Relaxed surfaces of LuRuGa (Pnma)

Miller indices refer to the conventional cell with roughly a = 6.8 Å, b = 4.1 Å, c = 7.7 Å. A slab's termination, or an adsorbate's site, needn't be the most stable one. Unless it was free, the lattice is the bulk crystal's, which may come from another functional.

A (210) slab with C added as an adsorbate (1 C, 12 Ga, 12 Lu and 12 Ru atoms), relaxed in RPBE with the first 18 atoms held:
37
Lattice="7.8352 0 0 0 10.8604 0 0 0 22.172" pbc="T T F"
Ru 0.977 0.423 6.643
Ru 2.94 5.853 6.643
Lu 2.512 2.922 6.709
Lu 1.405 8.352 6.709
Ga 0.508 5.409 7.04
Ga 3.41 10.84 7.04
Ga 7.263 2.302 7.282
Ga 4.49 7.732 7.282
Lu 5.313 4.787 7.841
Lu 6.44 10.217 7.841
Ru 4.845 1.866 7.897
Ru 6.908 7.296 7.897
Ru 0.955 3.655 8.923
Ru 2.963 9.086 8.923
Lu 1.437 0.726 9.321
Lu 2.481 6.157 9.321
Ga 3.406 3.043 9.68
Ga 0.511 8.473 9.68
Ga 7.322 5.65 9.984
Ga 4.334 0.309 10.051
Lu 6.495 2.535 10.39
Lu 5.345 7.926 10.352
Ru 6.731 10.398 10.646
Ru 4.856 5.016 10.81
Lu 1.539 4.113 11.766
Ru 0.957 6.879 11.767
Lu 2.584 9.34 11.796
Ru 2.826 1.545 12.15
Ga 0.429 0.547 12.279
Ga 3.393 6.461 12.424
Ga 4.657 3.24 12.684
Ga 7.36 8.749 12.657
Lu 5.305 0.32 12.999
Lu 6.477 5.819 12.954
Ru 4.928 8.33 13.06
C 1.315 2.192 13.163
Ru 7.32 2.763 13.183

A (210) slab with C added as an adsorbate (1 C, 12 Ga, 12 Lu and 12 Ru atoms), relaxed in RPBE with the first 18 atoms held:
37
Lattice="7.8352 0 0 0 10.8604 0 0 0 22.172" pbc="T T F"
Ru 0.977 0.423 6.643
Ru 2.94 5.853 6.643
Lu 2.512 2.922 6.709
Lu 1.405 8.352 6.709
Ga 0.508 5.409 7.04
Ga 3.41 10.84 7.04
Ga 7.263 2.302 7.282
Ga 4.49 7.732 7.282
Lu 5.313 4.787 7.841
Lu 6.44 10.217 7.841
Ru 4.845 1.866 7.897
Ru 6.908 7.296 7.897
Ru 0.955 3.655 8.923
Ru 2.963 9.086 8.923
Lu 1.437 0.726 9.321
Lu 2.481 6.157 9.321
Ga 3.406 3.043 9.68
Ga 0.511 8.473 9.68
Ga 4.437 0.193 9.986
Ga 7.333 5.622 10.008
Lu 6.416 2.533 10.263
Lu 5.358 7.941 10.343
Ru 4.894 5 10.755
Ru 6.855 10.482 10.789
Ru 0.964 6.847 11.748
Ru 3.036 1.346 11.782
Lu 2.513 9.304 11.805
Lu 1.448 3.908 11.931
Ga 0.619 0.913 12.365
Ga 3.371 6.349 12.413
Ga 7.324 8.712 12.619
Ga 4.362 3.272 12.67
Lu 6.458 5.834 13.004
Ru 4.885 8.259 13.026
Lu 5.201 0.177 13.084
Ru 6.784 2.656 13.099
C 7.687 3.973 13.801

A (210) slab (12 Ga, 12 Lu and 12 Ru atoms), relaxed in RPBE with the first 18 atoms held:
36
Lattice="7.8352 0 0 0 10.8604 0 0 0 22.172" pbc="T T F"
Ru 0.977 0.423 6.643
Ru 2.94 5.853 6.643
Lu 2.512 2.922 6.709
Lu 1.405 8.352 6.709
Ga 0.508 5.409 7.04
Ga 3.41 10.84 7.04
Ga 7.263 2.302 7.282
Ga 4.49 7.732 7.282
Lu 5.313 4.787 7.841
Lu 6.44 10.217 7.841
Ru 4.845 1.866 7.897
Ru 6.908 7.296 7.897
Ru 0.955 3.655 8.923
Ru 2.963 9.086 8.923
Lu 1.437 0.726 9.321
Lu 2.481 6.157 9.321
Ga 3.406 3.043 9.68
Ga 0.511 8.473 9.68
Ga 4.427 0.199 9.989
Ga 7.322 5.629 9.993
Lu 6.396 2.517 10.358
Lu 5.356 7.945 10.354
Ru 4.863 5.02 10.745
Ru 6.885 10.446 10.741
Ru 2.994 1.379 11.772
Lu 1.399 3.891 11.834
Ru 0.924 6.807 11.774
Lu 2.521 9.323 11.837
Ga 0.573 0.952 12.384
Ga 3.341 6.375 12.396
Ga 4.426 3.266 12.637
Ga 7.326 8.693 12.633
Lu 5.335 0.322 12.959
Ru 6.857 2.822 13.04
Lu 6.423 5.751 12.959
Ru 4.896 8.245 13.033

A (210) slab with O added as an adsorbate (12 Ga, 12 Lu, 1 O and 12 Ru atoms), relaxed in RPBE with the first 18 atoms held:
37
Lattice="7.8352 0 0 0 10.8604 0 0 0 22.172" pbc="T T F"
Ru 0.977 0.423 6.643
Ru 2.94 5.853 6.643
Lu 2.512 2.922 6.709
Lu 1.405 8.352 6.709
Ga 0.508 5.409 7.04
Ga 3.41 10.84 7.04
Ga 7.263 2.302 7.282
Ga 4.49 7.732 7.282
Lu 5.313 4.787 7.841
Lu 6.44 10.217 7.841
Ru 4.845 1.866 7.897
Ru 6.908 7.296 7.897
Ru 0.955 3.655 8.923
Ru 2.963 9.086 8.923
Lu 1.437 0.726 9.321
Lu 2.481 6.157 9.321
Ga 3.406 3.043 9.68
Ga 0.511 8.473 9.68
Ga 4.45 0.178 9.982
Ga 7.33 5.589 10.009
Lu 6.425 2.501 10.313
Lu 5.388 7.934 10.358
Ru 4.875 4.992 10.76
Ru 6.876 10.478 10.81
Ru 2.992 1.321 11.742
Ru 0.976 6.859 11.704
Lu 2.55 9.269 11.804
Lu 1.451 3.907 12.038
Ga 0.655 0.806 12.401
Ga 3.39 6.359 12.377
Ga 4.464 3.173 12.584
Ga 7.334 8.661 12.631
Ru 6.824 2.496 12.989
Lu 6.533 5.714 13.019
Lu 5.215 0.179 13.051
Ru 4.907 8.221 13.057
O 7.834 4.162 13.597
